Relaxed structures from a DFT study of Sb on Ge's site in free-standing monolayer GeSe (puckered)

They can include metastable forms and reference structures, such as a clean host or a free molecule. Learned potentials proposed many of the starting structures, and made any amorphous part.

A slab (Ge49SbSe50, charge +2, net moment 1 μB), relaxed in r2SCAN+rVV10:
100
Lattice="18.8253 0 0 0 23.1651 0 0 0 19" pbc="T T F"
Ge -0.001 13.831 8.064
Ge 3.767 13.831 8.065
Ge 7.534 13.831 8.061
Ge 11.295 13.825 8.054
Ge 15.058 13.831 8.06
Ge 3.773 9.195 8.158
Ge 7.538 9.191 8.158
Ge 11.296 9.199 8.159
Ge 15.054 9.191 8.157
Ge 18.819 9.196 8.158
Se 1.883 12.095 8.185
Se 5.651 12.096 8.186
Se 9.413 12.09 8.184
Se 13.178 12.09 8.183
Se 16.941 12.096 8.185
Se 1.883 16.753 8.239
Se 5.65 16.763 8.241
Se 16.942 16.763 8.241
Ge 0.001 18.485 8.171
Ge 3.764 18.485 8.171
Ge 7.529 18.504 8.176
Ge 11.296 18.521 8.183
Ge 15.062 18.504 8.176
Ge 7.566 4.615 8.314
Ge 11.296 4.604 8.311
Ge 15.026 4.615 8.315
Ge 3.825 4.657 8.305
Ge 18.766 4.657 8.306
Se 1.883 7.466 8.342
Se 5.651 7.453 8.346
Se 9.417 7.463 8.333
Se 13.175 7.463 8.333
Se 16.941 7.453 8.346
Se 9.415 16.784 8.25
Se 13.177 16.784 8.25
Ge 3.769 23.128 8.311
Ge 18.822 23.128 8.314
Ge 7.536 23.162 8.322
Ge 11.296 23.158 8.327
Ge 15.056 23.163 8.323
Se 1.883 2.909 8.42
Se 1.883 21.416 8.429
Se 5.641 21.428 8.422
Se 9.406 21.427 8.409
Se 13.186 21.427 8.409
Se 16.951 21.428 8.424
Se 5.664 2.889 8.454
Se 9.423 2.867 8.458
Se 13.169 2.867 8.458
Se 16.927 2.889 8.455
Se 3.768 14.4 10.544
Se 7.535 14.405 10.538
Se 11.296 14.405 10.531
Se 15.056 14.404 10.538
Se 18.823 14.399 10.544
Se -0.001 9.839 10.604
Se 3.768 9.839 10.604
Se 7.532 9.835 10.608
Se 11.296 9.838 10.611
Se 15.06 9.835 10.607
Se 3.769 5.229 10.749
Se 18.822 5.23 10.749
Ge 1.883 11.577 10.656
Ge 5.652 11.576 10.657
Ge 9.414 11.574 10.658
Ge 13.178 11.574 10.657
Ge 16.94 11.576 10.656
Ge 1.883 16.124 10.69
Ge 5.651 16.128 10.69
Ge 9.416 16.133 10.696
Ge 13.175 16.133 10.696
Ge 16.94 16.128 10.69
Se 0.002 19.001 10.665
Se 3.765 19.001 10.665
Se 7.529 19.025 10.666
Se 11.296 19.043 10.669
Se 15.062 19.025 10.666
Se 3.832 0.538 10.827
Se 11.296 0.538 10.798
Se 18.759 0.538 10.829
Se 7.54 0.563 10.793
Se 15.051 0.563 10.794
Se 7.544 5.225 10.768
Se 11.296 5.225 10.762
Se 15.047 5.226 10.768
Ge 1.883 6.984 10.816
Ge 5.677 6.971 10.828
Ge 9.427 6.971 10.82
Ge 13.164 6.971 10.819
Ge 16.914 6.972 10.828
Sb 1.883 2.294 10.946
Ge 5.735 2.342 10.921
Ge 9.438 2.288 10.93
Ge 13.154 2.289 10.93
Ge 16.856 2.342 10.923
Ge 1.883 20.707 10.875
Ge 5.646 20.721 10.868
Ge 16.946 20.721 10.868
Ge 9.411 20.762 10.857
Ge 13.181 20.762 10.857

A slab (Ge49SbSe50, charge +1), relaxed in r2SCAN+rVV10:
100
Lattice="18.8253 0 0 0 23.1651 0 0 0 19" pbc="T T F"
Ge 7.567 4.627 8.204
Ge 11.295 4.613 8.191
Ge 15.024 4.626 8.195
Ge 3.829 4.671 8.203
Ge 18.764 4.67 8.198
Ge 3.773 9.229 8.198
Ge 7.537 9.223 8.196
Ge 11.295 9.234 8.191
Ge 15.054 9.224 8.189
Ge 18.82 9.229 8.193
Ge 0 13.836 8.185
Ge 3.767 13.835 8.188
Ge 7.532 13.839 8.185
Ge 11.295 13.834 8.177
Ge 15.059 13.839 8.179
Ge 0.004 18.459 8.186
Ge 3.764 18.459 8.189
Ge 7.526 18.477 8.19
Ge 11.295 18.494 8.188
Ge 15.065 18.477 8.185
Ge -0.002 23.112 8.198
Ge 3.77 23.112 8.202
Ge 7.534 23.143 8.201
Ge 11.295 23.136 8.194
Ge 15.057 23.142 8.194
Se 1.884 2.924 8.298
Se 5.662 2.902 8.34
Se 9.42 2.878 8.337
Se 13.17 2.878 8.333
Se 16.93 2.902 8.331
Se 1.884 7.497 8.335
Se 5.649 7.482 8.339
Se 9.416 7.497 8.329
Se 13.174 7.498 8.324
Se 16.943 7.483 8.331
Se 1.884 12.106 8.328
Se 5.651 12.11 8.332
Se 9.412 12.107 8.326
Se 13.179 12.107 8.323
Se 16.941 12.11 8.326
Se 1.884 16.736 8.335
Se 5.648 16.745 8.336
Se 16.944 16.746 8.331
Se 9.414 16.765 8.337
Se 13.177 16.766 8.334
Se 9.403 21.413 8.343
Se 13.187 21.413 8.338
Se 1.884 21.408 8.367
Se 5.638 21.416 8.362
Se 16.954 21.415 8.354
Se 18.821 5.201 10.649
Se 15.061 9.797 10.647
Se 18.823 9.802 10.648
Se 3.767 14.418 10.648
Se 7.535 14.428 10.644
Se 11.297 14.428 10.635
Se 15.056 14.428 10.638
Se 18.823 14.418 10.645
Se 11.296 19.092 10.648
Se 15.063 19.074 10.648
Se 3.833 0.558 10.704
Se 7.541 0.583 10.661
Se 11.297 0.556 10.654
Se 15.052 0.582 10.653
Se 18.757 0.558 10.7
Se 3.769 5.201 10.655
Se 7.546 5.197 10.667
Se 11.297 5.195 10.652
Se 15.046 5.198 10.658
Se 3.767 9.802 10.653
Se 7.531 9.798 10.653
Se 11.296 9.805 10.652
Se 0.003 19.052 10.653
Se 3.763 19.052 10.657
Se 7.529 19.073 10.653
Sb 1.882 2.313 10.815
Ge 9.44 2.303 10.797
Ge 13.154 2.302 10.793
Ge 5.736 2.356 10.796
Ge 16.855 2.355 10.788
Ge 1.882 6.949 10.786
Ge 5.681 6.937 10.797
Ge 9.432 6.935 10.791
Ge 13.162 6.936 10.785
Ge 16.91 6.937 10.789
Ge 1.882 11.534 10.787
Ge 5.652 11.533 10.791
Ge 9.414 11.533 10.787
Ge 13.179 11.533 10.784
Ge 16.939 11.534 10.785
Ge 1.882 16.139 10.795
Ge 5.649 16.146 10.795
Ge 16.942 16.146 10.79
Ge 9.417 16.154 10.793
Ge 13.176 16.155 10.79
Ge 1.883 20.759 10.823
Ge 5.646 20.77 10.817
Ge 9.411 20.81 10.8
Ge 13.182 20.811 10.796
Ge 16.946 20.771 10.81

A slab (Ge49SbSe50, net moment 1 μB), relaxed in r2SCAN+rVV10:
100
Lattice="18.8253 0 0 0 23.1651 0 0 0 19" pbc="T T F"
Ge 0.029 4.525 7.927
Ge 3.737 4.525 7.929
Se 1.883 2.855 7.985
Ge 7.51 4.545 8.042
Ge 15.081 4.545 8.042
Ge 0.005 9.204 8.017
Ge 3.761 9.205 8.018
Ge 7.517 9.216 8.032
Ge 11.295 9.21 8.025
Ge 15.075 9.216 8.032
Ge 11.296 4.587 8.054
Se 1.883 7.473 8.145
Ge 0.002 13.873 8.073
Ge 3.765 13.873 8.073
Ge 7.53 13.868 8.071
Ge 11.296 13.866 8.069
Ge 15.061 13.868 8.07
Ge 0.004 18.52 8.144
Ge 3.763 18.52 8.144
Ge 7.523 18.518 8.127
Ge 11.296 18.525 8.136
Ge 15.07 18.519 8.128
Ge 7.531 23.145 8.147
Ge 11.296 23.117 8.128
Ge 15.06 23.146 8.147
Ge 0.029 0.039 8.204
Ge 3.738 0.036 8.201
Se 5.641 2.797 8.203
Se 16.95 2.798 8.202
Se 9.42 2.852 8.214
Se 13.172 2.852 8.215
Se 5.645 7.485 8.167
Se 9.405 7.486 8.155
Se 13.186 7.486 8.154
Se 16.947 7.484 8.167
Se 1.883 12.145 8.189
Se 5.646 12.143 8.189
Se 9.413 12.138 8.194
Se 13.179 12.137 8.194
Se 16.945 12.143 8.188
Se 9.41 16.796 8.247
Se 13.183 16.798 8.247
Se 1.883 16.792 8.265
Se 5.641 16.789 8.258
Se 16.951 16.789 8.258
Se 9.407 21.4 8.289
Se 13.185 21.4 8.289
Se 1.883 21.455 8.349
Se 5.624 21.46 8.323
Se 16.97 21.461 8.322
Se 0.023 5.13 10.42
Se 3.743 5.132 10.422
Se 7.521 5.177 10.489
Se 11.296 5.207 10.5
Se 15.069 5.179 10.488
Se 0.006 9.797 10.475
Se 3.76 9.796 10.476
Se 7.525 9.798 10.49
Se 11.296 9.789 10.483
Se 15.067 9.798 10.489
Se 0.001 14.432 10.538
Se 3.765 14.432 10.538
Se 7.531 14.433 10.532
Se 11.296 14.442 10.528
Se 15.06 14.434 10.531
Se 7.547 0.599 10.596
Se 11.296 0.572 10.575
Se 15.045 0.598 10.596
Ge 1.883 6.86 10.601
Ge 5.611 6.872 10.618
Ge 9.399 6.921 10.611
Ge 13.192 6.922 10.61
Ge 16.981 6.872 10.618
Ge 1.883 11.522 10.636
Ge 5.638 11.521 10.636
Ge 9.412 11.518 10.641
Ge 13.179 11.518 10.641
Ge 16.953 11.521 10.636
Se 0 19.085 10.609
Se 3.767 19.085 10.61
Se 7.529 19.081 10.589
Se 11.296 19.08 10.6
Se 15.064 19.083 10.59
Se 3.828 0.548 10.707
Se 18.765 0.552 10.71
Ge 9.435 2.319 10.684
Ge 13.157 2.318 10.684
Ge 5.698 2.358 10.682
Ge 16.893 2.36 10.681
Ge 1.883 16.154 10.708
Ge 5.648 16.155 10.702
Ge 9.411 16.163 10.691
Ge 13.181 16.163 10.691
Ge 16.944 16.155 10.702
Ge 9.414 20.81 10.739
Ge 13.178 20.811 10.738
Ge 1.883 20.804 10.788
Ge 5.655 20.801 10.766
Ge 16.938 20.803 10.766
Sb 1.885 2.273 11.073

A slab (Ge49SbSe50, net moment 1 μB), relaxed in r2SCAN+rVV10:
100
Lattice="18.8253 0 0 0 23.1651 0 0 0 19" pbc="T T F"
Ge 3.762 13.842 8.037
Ge 7.541 13.838 8.036
Ge 11.314 13.856 8.041
Ge 15.055 13.866 8.044
Ge 18.818 13.857 8.042
Ge 7.522 18.464 8.037
Ge 11.274 18.469 8.03
Ge 11.327 9.198 8.121
Ge 15.07 9.189 8.13
Ge 18.802 9.228 8.117
Ge 3.774 9.256 8.107
Ge 7.588 9.258 8.108
Se 13.153 16.742 8.143
Ge 3.769 18.487 8.064
Ge 15.035 18.504 8.053
Ge 18.814 18.516 8.069
Ge 11.277 23.145 8.144
Ge 15.036 23.101 8.12
Ge 7.519 0.003 8.168
Ge 7.537 4.615 8.222
Ge 11.316 4.599 8.203
Ge 15.101 4.555 8.236
Ge 3.832 4.707 8.211
Se 1.874 12.119 8.191
Se 5.648 12.112 8.183
Se 9.43 12.117 8.181
Se 13.191 12.123 8.198
Se 16.937 12.134 8.197
Se 5.644 16.738 8.161
Se 9.393 16.734 8.156
Se 1.876 16.777 8.174
Se 16.937 16.782 8.163
Se 16.9 21.339 8.165
Se 1.886 21.368 8.235
Se 9.384 21.425 8.244
Se 13.139 21.396 8.227
Ge 3.739 23.109 8.182
Ge 18.787 23.092 8.212
Se 9.414 2.888 8.345
Se 13.192 2.86 8.342
Ge 18.795 4.608 8.255
Se 1.88 7.526 8.273
Se 5.682 7.548 8.254
Se 9.434 7.49 8.297
Se 13.199 7.462 8.31
Se 16.955 7.467 8.323
Se 5.637 21.426 8.272
Se 16.984 2.83 8.422
Se 1.939 2.95 8.446
Se 5.629 2.913 8.41
Se 3.759 14.443 10.488
Se 7.529 14.426 10.489
Se 11.297 14.449 10.491
Se 15.055 14.476 10.491
Se 18.819 14.463 10.49
Se 3.774 19.026 10.529
Se 7.529 19.026 10.503
Se 11.265 19.035 10.492
Se 15.032 19.038 10.503
Se 18.81 19.072 10.531
Se 7.539 0.544 10.634
Se 11.284 0.521 10.614
Se 15.028 0.457 10.599
Se 3.806 5.351 10.639
Se 11.314 9.849 10.558
Se 15.069 9.846 10.564
Se 3.77 9.855 10.554
Se 7.552 9.865 10.555
Se 18.819 9.861 10.558
Ge 9.44 11.59 10.648
Ge 1.88 16.18 10.624
Ge 5.649 16.159 10.618
Ge 9.407 16.159 10.617
Ge 13.169 16.201 10.605
Ge 16.937 16.202 10.618
Ge 16.937 20.834 10.634
Se 18.737 0.261 10.678
Se 3.82 0.421 10.701
Se 0.033 5.236 10.68
Se 7.538 5.248 10.66
Se 11.311 5.192 10.654
Se 15.076 5.182 10.679
Ge 1.887 7.04 10.739
Ge 5.714 7.059 10.724
Ge 1.881 11.587 10.657
Ge 5.659 11.587 10.65
Ge 13.189 11.579 10.663
Ge 16.937 11.59 10.662
Ge 5.654 20.734 10.706
Ge 13.158 20.747 10.673
Ge 1.881 20.768 10.682
Ge 9.398 20.762 10.68
Ge 13.188 2.218 10.782
Ge 5.632 2.254 10.85
Ge 9.423 2.263 10.79
Ge 9.445 6.944 10.765
Ge 13.195 6.915 10.778
Ge 16.933 6.935 10.792
Ge 16.981 2.078 10.854
Sb 2.098 2.406 10.97

A slab (Ge49SbSe50, net moment 1 μB), relaxed in r2SCAN+rVV10:
100
Lattice="18.8253 0 0 0 23.1651 0 0 0 19" pbc="T T F"
Ge 11.269 18.459 8.05
Ge 11.324 9.207 8.126
Ge 15.068 9.199 8.138
Ge 18.798 9.239 8.13
Ge 3.77 9.268 8.118
Ge 7.585 9.269 8.113
Ge 3.757 13.847 8.078
Ge 7.536 13.843 8.074
Ge 11.309 13.861 8.076
Ge 15.052 13.871 8.08
Ge 18.815 13.862 8.082
Ge 3.764 18.477 8.09
Ge 7.516 18.455 8.061
Ge 15.031 18.493 8.073
Ge 18.81 18.507 8.094
Ge 11.272 23.131 8.126
Ge 15.032 23.087 8.104
Ge 7.514 23.153 8.149
Ge 7.534 4.615 8.194
Ge 11.314 4.598 8.175
Ge 15.099 4.554 8.213
Ge 18.792 4.606 8.236
Ge 3.828 4.706 8.189
Se 5.678 7.557 8.246
Se 1.87 12.124 8.226
Se 5.643 12.117 8.215
Se 9.426 12.123 8.21
Se 13.187 12.129 8.226
Se 16.933 12.139 8.229
Se 5.638 16.729 8.198
Se 9.387 16.726 8.188
Se 13.148 16.732 8.173
Se 1.872 16.768 8.211
Se 16.933 16.773 8.196
Se 16.896 21.326 8.163
Se 1.881 21.356 8.237
Se 9.379 21.412 8.24
Se 13.134 21.384 8.223
Ge 3.735 23.095 8.169
Ge 18.783 23.079 8.202
Se 9.411 2.886 8.313
Se 13.189 2.858 8.313
Se 1.877 7.535 8.271
Se 9.431 7.498 8.286
Se 13.197 7.47 8.302
Se 16.952 7.475 8.32
Se 5.632 21.412 8.267
Se 16.981 2.827 8.398
Se 1.936 2.947 8.426
Se 5.626 2.912 8.376
Se 3.754 14.441 10.531
Se 7.525 14.424 10.529
Se 11.293 14.448 10.528
Se 15.05 14.475 10.529
Se 18.814 14.462 10.531
Se 7.524 19.033 10.522
Se 11.26 19.039 10.508
Se 15.026 19.042 10.519
Se 7.535 0.548 10.61
Se 11.28 0.524 10.591
Se 15.023 0.459 10.579
Se 7.535 5.24 10.633
Se 11.307 5.185 10.628
Se 3.804 5.345 10.618
Se 3.766 9.845 10.571
Se 11.31 9.839 10.568
Se 15.064 9.837 10.578
Se 7.549 9.855 10.566
Se 18.815 9.852 10.576
Ge 13.165 16.2 10.637
Se 3.77 19.033 10.551
Se 18.804 19.078 10.551
Ge 16.931 20.841 10.637
Se 18.73 0.263 10.665
Se 3.816 0.427 10.682
Se 0.029 5.23 10.663
Se 15.072 5.175 10.658
Ge 9.442 6.936 10.75
Ge 1.884 7.033 10.732
Ge 5.712 7.052 10.711
Ge 1.877 11.577 10.688
Ge 5.657 11.576 10.678
Ge 9.437 11.58 10.672
Ge 13.184 11.569 10.687
Ge 16.932 11.58 10.69
Ge 1.876 16.179 10.664
Ge 5.645 16.158 10.657
Ge 9.402 16.159 10.652
Ge 16.932 16.201 10.653
Ge 5.649 20.744 10.709
Ge 1.876 20.775 10.69
Ge 9.394 20.77 10.682
Ge 13.153 20.752 10.674
Ge 16.975 2.081 10.832
Ge 13.184 2.22 10.755
Ge 5.631 2.26 10.819
Ge 9.42 2.267 10.76
Ge 13.191 6.907 10.765
Ge 16.929 6.928 10.784
Sb 2.091 2.411 10.95

A slab (Ge49SbSe50, net moment 1 μB), relaxed in HSE06:
100
Lattice="18.9911 0 0 0 23.0254 0 0 0 19" pbc="T T F"
Ge 0.033 4.499 7.932
Ge 3.765 4.498 7.933
Se 1.899 2.829 7.956
Ge 0.003 9.155 8.035
Ge 3.795 9.155 8.036
Ge 11.394 9.155 8.05
Ge 7.576 4.521 8.057
Ge 15.213 4.522 8.057
Ge 11.395 4.567 8.073
Se 1.899 7.422 8.142
Ge 7.584 9.165 8.054
Ge 15.205 9.165 8.054
Ge 0.001 13.791 8.086
Ge 3.798 13.791 8.086
Ge 7.598 13.786 8.087
Ge 11.395 13.784 8.087
Ge 15.192 13.785 8.086
Ge 0.002 18.41 8.147
Ge 3.797 18.411 8.148
Ge 7.59 18.412 8.135
Ge 11.395 18.421 8.145
Ge 15.2 18.412 8.135
Ge 11.395 22.986 8.139
Ge 0.031 0.052 8.217
Ge 3.769 0.051 8.215
Se 5.692 2.768 8.191
Se 9.503 2.827 8.209
Se 13.287 2.827 8.21
Se 17.096 2.769 8.191
Se 5.696 7.434 8.168
Se 9.487 7.429 8.161
Se 13.302 7.43 8.16
Se 17.093 7.434 8.168
Se 1.899 12.062 8.187
Se 5.697 12.059 8.189
Se 9.497 12.054 8.198
Se 13.293 12.053 8.197
Se 17.093 12.059 8.188
Se 5.692 16.679 8.248
Se 9.493 16.688 8.239
Se 13.298 16.689 8.239
Se 17.098 16.679 8.247
Ge 7.595 23.016 8.157
Ge 15.195 23.017 8.157
Se 1.9 16.681 8.252
Se 1.899 21.322 8.333
Se 5.671 21.329 8.314
Se 9.489 21.266 8.279
Se 13.301 21.266 8.279
Se 17.12 21.33 8.313
Se 0.022 5.083 10.427
Se 3.776 5.083 10.427
Se 7.584 5.129 10.507
Se 15.205 5.131 10.507
Se 11.394 5.162 10.522
Se 0.005 9.73 10.494
Se 3.793 9.73 10.494
Se 7.591 9.731 10.512
Se 11.394 9.719 10.508
Se 15.198 9.731 10.512
Se 0.001 14.339 10.549
Se 3.798 14.339 10.549
Se 7.598 14.342 10.546
Se 15.192 14.341 10.545
Se 11.395 14.352 10.544
Se 7.611 0.592 10.607
Se 11.394 0.562 10.586
Se 15.179 0.59 10.607
Ge 1.899 6.814 10.595
Ge 5.656 6.828 10.617
Ge 17.133 6.829 10.617
Ge 9.48 6.877 10.616
Ge 13.309 6.878 10.616
Ge 1.899 11.458 10.635
Ge 5.688 11.457 10.637
Ge 9.494 11.452 10.646
Ge 13.295 11.452 10.646
Ge 17.102 11.457 10.637
Se 0 18.961 10.612
Se 3.8 18.962 10.613
Se 7.595 18.96 10.597
Se 11.395 18.96 10.608
Se 15.195 18.96 10.598
Se 3.856 0.54 10.722
Se 18.935 0.541 10.725
Ge 9.517 2.312 10.678
Ge 13.273 2.311 10.679
Ge 5.749 2.357 10.669
Ge 17.04 2.355 10.669
Ge 1.899 16.064 10.697
Ge 5.697 16.066 10.693
Ge 9.494 16.075 10.685
Ge 13.297 16.075 10.685
Ge 17.093 16.065 10.693
Ge 9.497 20.692 10.729
Ge 13.294 20.692 10.728
Ge 1.9 20.683 10.771
Ge 5.704 20.682 10.756
Ge 17.087 20.681 10.754
Sb 1.9 2.248 11.068

A slab (Ge49SbSe50, net moment 1 μB), relaxed in HSE06:
100
Lattice="18.9911 0 0 0 23.0254 0 0 0 19" pbc="T T F"
Ge 3.791 13.767 8.045
Ge 7.603 13.763 8.038
Ge 11.414 13.787 8.041
Ge 15.192 13.799 8.047
Ge 11.364 18.351 8.038
Ge 15.21 9.14 8.121
Ge 3.806 9.215 8.1
Ge 7.658 9.217 8.091
Ge 11.436 9.155 8.104
Ge 18.969 9.181 8.116
Se 9.513 12.042 8.146
Ge 18.984 13.787 8.052
Se 9.465 16.615 8.145
Se 13.26 16.627 8.125
Ge 7.58 18.347 8.052
Ge 3.799 18.38 8.09
Ge 15.163 18.4 8.074
Ge 18.981 18.42 8.101
Ge 15.159 22.945 8.133
Ge 7.581 0.006 8.18
Ge 15.246 4.519 8.245
Ge 7.615 4.604 8.208
Ge 11.427 4.574 8.195
Ge 3.871 4.701 8.216
Se 1.898 7.477 8.246
Se 5.735 7.504 8.213
Se 1.888 12.042 8.173
Se 5.693 12.033 8.156
Se 13.312 12.055 8.169
Se 17.088 12.062 8.177
Se 5.687 16.622 8.159
Se 1.89 16.671 8.178
Se 17.089 16.683 8.161
Se 13.243 21.243 8.221
Se 17.04 21.181 8.164
Se 9.458 21.286 8.245
Ge 3.772 22.971 8.194
Ge 11.371 23.001 8.153
Se 13.315 2.828 8.331
Se 9.503 2.866 8.321
Ge 18.961 4.577 8.273
Se 9.526 7.446 8.257
Se 13.323 7.412 8.278
Se 17.108 7.414 8.301
Se 1.906 21.227 8.251
Se 5.683 21.289 8.285
Ge 18.94 22.938 8.252
Se 17.141 2.788 8.439
Se 1.969 2.931 8.447
Se 5.688 2.902 8.381
Se 7.623 9.8 10.54
Se 11.418 9.79 10.541
Se 3.789 14.339 10.501
Se 7.592 14.315 10.497
Se 11.395 14.346 10.495
Se 15.187 14.384 10.497
Se 18.982 14.366 10.504
Se 7.59 18.892 10.521
Se 11.351 18.893 10.503
Se 15.148 18.895 10.525
Se 15.144 0.421 10.612
Se 11.378 0.511 10.621
Se 7.609 0.551 10.642
Se 7.612 5.229 10.643
Se 11.415 5.164 10.642
Se 3.851 5.333 10.641
Se 3.804 9.788 10.551
Se 15.202 9.784 10.556
Se 18.985 9.795 10.558
Ge 1.897 11.522 10.638
Ge 5.713 11.523 10.623
Ge 9.526 11.532 10.612
Ge 13.308 11.521 10.633
Ge 17.085 11.528 10.641
Ge 1.896 16.082 10.626
Ge 5.697 16.054 10.615
Ge 9.486 16.053 10.606
Ge 13.282 16.11 10.588
Ge 17.084 16.111 10.614
Se 3.81 18.892 10.558
Se 18.976 18.952 10.566
Ge 17.083 20.72 10.639
Se 18.871 0.197 10.718
Se 3.862 0.446 10.709
Se 0.039 5.212 10.691
Se 15.209 5.155 10.681
Ge 9.538 6.923 10.726
Ge 13.315 6.889 10.748
Ge 1.909 7.018 10.715
Ge 5.77 7.044 10.685
Ge 1.898 20.643 10.698
Ge 5.702 20.601 10.718
Ge 9.477 20.629 10.679
Ge 13.264 20.606 10.669
Ge 13.302 2.201 10.772
Ge 5.703 2.27 10.824
Ge 9.514 2.27 10.769
Ge 17.084 6.909 10.772
Ge 17.12 2.029 10.869
Sb 2.116 2.397 10.962

A slab (Ge49SbSe50, charge -1), relaxed in r2SCAN+rVV10:
100
Lattice="18.8253 0 0 0 23.1651 0 0 0 19" pbc="T T F"
Se 2.026 3.36 7.773
Ge 3.962 4.946 8.014
Ge 7.629 4.652 8.123
Ge 18.713 4.686 8.121
Se 5.689 3.005 8.209
Ge 11.409 4.581 8.198
Ge 3.778 9.328 8.217
Ge 18.804 9.309 8.239
Ge 3.782 23.022 8.186
Ge 7.532 23.086 8.193
Se 9.483 2.894 8.305
Ge 15.225 4.431 8.31
Se 1.876 7.582 8.286
Se 9.481 7.598 8.346
Se 5.717 7.658 8.307
Ge 11.38 9.29 8.258
Ge 15.069 9.307 8.277
Ge 7.616 9.371 8.273
Ge 7.523 13.847 8.311
Ge 3.754 13.879 8.326
Ge 7.512 18.413 8.323
Ge 11.234 18.377 8.331
Ge 15.057 22.826 8.277
Ge 11.304 23.026 8.288
Se 13.246 2.81 8.395
Se 13.238 7.535 8.39
Se 16.935 7.584 8.371
Se 5.624 12.124 8.399
Se 1.857 12.179 8.429
Se 9.428 12.151 8.401
Se 13.211 12.245 8.45
Ge 11.3 13.947 8.372
Ge 18.818 13.941 8.352
Ge 15.071 13.987 8.37
Se 13.115 16.701 8.446
Ge 3.765 18.479 8.365
Ge 0.012 18.588 8.45
Se 5.689 21.325 8.363
Se 9.382 21.361 8.433
Se 16.938 12.224 8.459
Se 5.622 16.719 8.471
Se 9.342 16.655 8.483
Se 1.878 16.787 8.514
Se 16.959 16.872 8.509
Ge 15.055 18.613 8.468
Se 16.811 21.06 8.485
Se 13.075 21.225 8.51
Se 1.901 21.394 8.55
Se 17.09 2.709 8.602
Ge 0.187 0.149 8.733
Sb 1.666 2.015 10.117
Se 3.799 5.271 10.503
Se 3.859 0.63 10.582
Se 7.497 0.658 10.608
Se 0.063 5.239 10.579
Se 11.344 5.196 10.643
Se 7.574 5.255 10.578
Se 14.945 0.397 10.723
Se 11.248 0.557 10.712
Ge 5.673 2.45 10.666
Se 15.122 5.18 10.712
Ge 1.912 6.979 10.73
Ge 5.684 6.982 10.741
Se 0.001 9.834 10.708
Se 3.756 9.812 10.689
Se 7.563 9.845 10.736
Se 11.344 9.867 10.715
Se 15.075 9.862 10.735
Ge 13.181 2.21 10.842
Ge 9.418 2.329 10.761
Ge 9.475 6.947 10.777
Ge 13.239 6.9 10.829
Ge 16.994 6.924 10.811
Ge 5.648 11.539 10.849
Se 7.482 14.348 10.781
Se 3.752 14.41 10.792
Se 11.256 14.392 10.834
Se 15.067 14.536 10.827
Se 18.822 14.488 10.809
Se 11.161 18.974 10.795
Se 3.807 19.058 10.811
Se 7.495 19.057 10.769
Ge 5.653 20.804 10.837
Ge 1.883 11.547 10.868
Ge 9.453 11.594 10.851
Ge 13.203 11.605 10.887
Ge 16.956 11.576 10.891
Ge 5.641 16.111 10.924
Ge 9.365 16.079 10.941
Ge 1.896 16.181 10.948
Ge 13.146 16.252 10.895
Ge 16.945 16.261 10.946
Se 14.9 18.858 10.944
Se 0.035 19.124 10.919
Ge 9.369 20.766 10.892
Ge 16.879 20.815 10.931
Ge 13.089 20.63 10.984
Ge 1.933 20.819 10.996
Ge 16.881 1.966 11.092
Se 18.533 0.045 11.227

A slab (Ge49SbSe50, charge -1), relaxed in r2SCAN+rVV10:
100
Lattice="18.8253 0 0 0 23.1651 0 0 0 19" pbc="T T F"
Se 2.027 3.362 7.781
Ge 3.965 4.948 8.028
Ge 7.632 4.657 8.137
Ge 18.711 4.687 8.13
Se 5.693 3.009 8.215
Ge 11.408 4.588 8.211
Ge 3.78 9.331 8.247
Ge 3.784 23.018 8.179
Ge 7.535 23.083 8.188
Se 9.486 2.897 8.312
Ge 15.224 4.436 8.32
Se 1.877 7.586 8.309
Se 5.718 7.661 8.337
Ge 11.379 9.295 8.292
Ge 15.068 9.31 8.305
Ge 18.805 9.312 8.266
Ge 7.615 9.375 8.307
Ge 7.524 13.844 8.34
Ge 7.513 18.406 8.329
Ge 11.232 18.371 8.34
Ge 15.055 22.82 8.273
Ge 11.306 23.02 8.285
Se 13.246 2.815 8.399
Se 13.237 7.539 8.416
Se 9.481 7.603 8.376
Se 16.936 7.588 8.392
Se 5.624 12.122 8.431
Se 9.427 12.147 8.435
Ge 3.755 13.876 8.351
Ge 11.299 13.943 8.4
Ge 18.819 13.938 8.375
Ge 15.07 13.984 8.396
Ge 3.766 18.472 8.367
Se 5.692 21.322 8.356
Se 9.384 21.357 8.429
Se 1.858 12.176 8.457
Se 13.211 12.242 8.482
Se 16.938 12.222 8.487
Se 9.342 16.648 8.5
Se 5.623 16.713 8.483
Se 13.114 16.696 8.458
Se 1.877 16.784 8.525
Se 16.96 16.865 8.521
Ge 0.01 18.584 8.455
Ge 15.052 18.606 8.477
Se 16.811 21.058 8.487
Se 13.075 21.217 8.511
Se 1.902 21.393 8.543
Se 17.089 2.708 8.602
Ge 0.19 0.152 8.729
Sb 1.671 2.016 10.12
Se 3.799 5.265 10.517
Se 3.861 0.624 10.576
Se 7.5 0.653 10.604
Se 0.063 5.231 10.59
Se 7.575 5.249 10.596
Se 14.946 0.395 10.717
Se 11.25 0.552 10.71
Ge 5.675 2.443 10.67
Se 11.345 5.192 10.66
Se 15.124 5.174 10.725
Ge 1.911 6.972 10.749
Se 0.001 9.832 10.736
Se 3.755 9.81 10.721
Ge 13.182 2.207 10.843
Ge 9.42 2.324 10.766
Ge 9.476 6.94 10.803
Ge 16.995 6.917 10.829
Ge 5.683 6.975 10.767
Se 7.563 9.845 10.772
Se 11.345 9.867 10.751
Se 15.077 9.861 10.765
Se 3.75 14.415 10.815
Se 7.481 14.352 10.808
Se 18.823 14.492 10.83
Se 11.16 18.975 10.802
Se 3.807 19.062 10.81
Se 7.494 19.06 10.772
Ge 5.652 20.808 10.831
Ge 13.241 6.894 10.852
Ge 1.883 11.546 10.897
Ge 5.646 11.538 10.882
Ge 9.454 11.594 10.886
Ge 13.206 11.605 10.919
Ge 16.957 11.575 10.92
Se 11.257 14.397 10.86
Se 15.068 14.542 10.851
Ge 5.64 16.116 10.939
Ge 13.149 16.26 10.911
Se 0.036 19.129 10.921
Ge 9.369 20.769 10.891
Ge 16.881 20.822 10.934
Ge 9.366 16.083 10.961
Ge 1.895 16.187 10.962
Ge 16.947 16.266 10.961
Se 14.9 18.855 10.951
Ge 13.092 20.629 10.986
Ge 1.933 20.823 10.991
Ge 16.882 1.963 11.089
Se 18.534 0.037 11.219
